Relaxed crystal structures

TaS3 (C2/m), relaxed in r2SCAN+D4:
{"group": "C2/m", "cell": {"a": 20.171, "b": 3.352, "c": 15.217, "beta": 112.18}, "sites": [["Ta", "4i", 0.1517, 0, 0.4505], ["Ta", "4i", 0.1518, 0, 0.9519], ["Ta", "4i", 0.3269, 0, 0.788], ["S", "4i", 0.1045, 0, 0.2694], ["S", "4i", 0.1042, 0, 0.0859], ["S", "4i", 0.2738, 0, 0.5917], ["S", "4i", 0.2687, 0, 0.2598], ["S", "4i", 0.2736, 0, 0.9316], ["S", "4i", 0.3797, 0, 0.1817], ["S", "4i", 0.3788, 0, 0.4467], ["S", "4i", 0.448, 0, 0.108], ["S", "4i", 0.4486, 0, 0.5887]]}

SmTe3 (Cmcm), relaxed in r2SCAN+D4:
{"group": "Cmcm", "cell": {"a": 4.316, "b": 26.176, "c": 4.38}, "sites": [["Sm", "4c", 0, 0.1698, 0.25], ["Te", "4c", 0, 0.2943, 0.25], ["Te", "4c", 0, 0.5728, 0.25], ["Te", "4c", 0, 0.9271, 0.25]]}
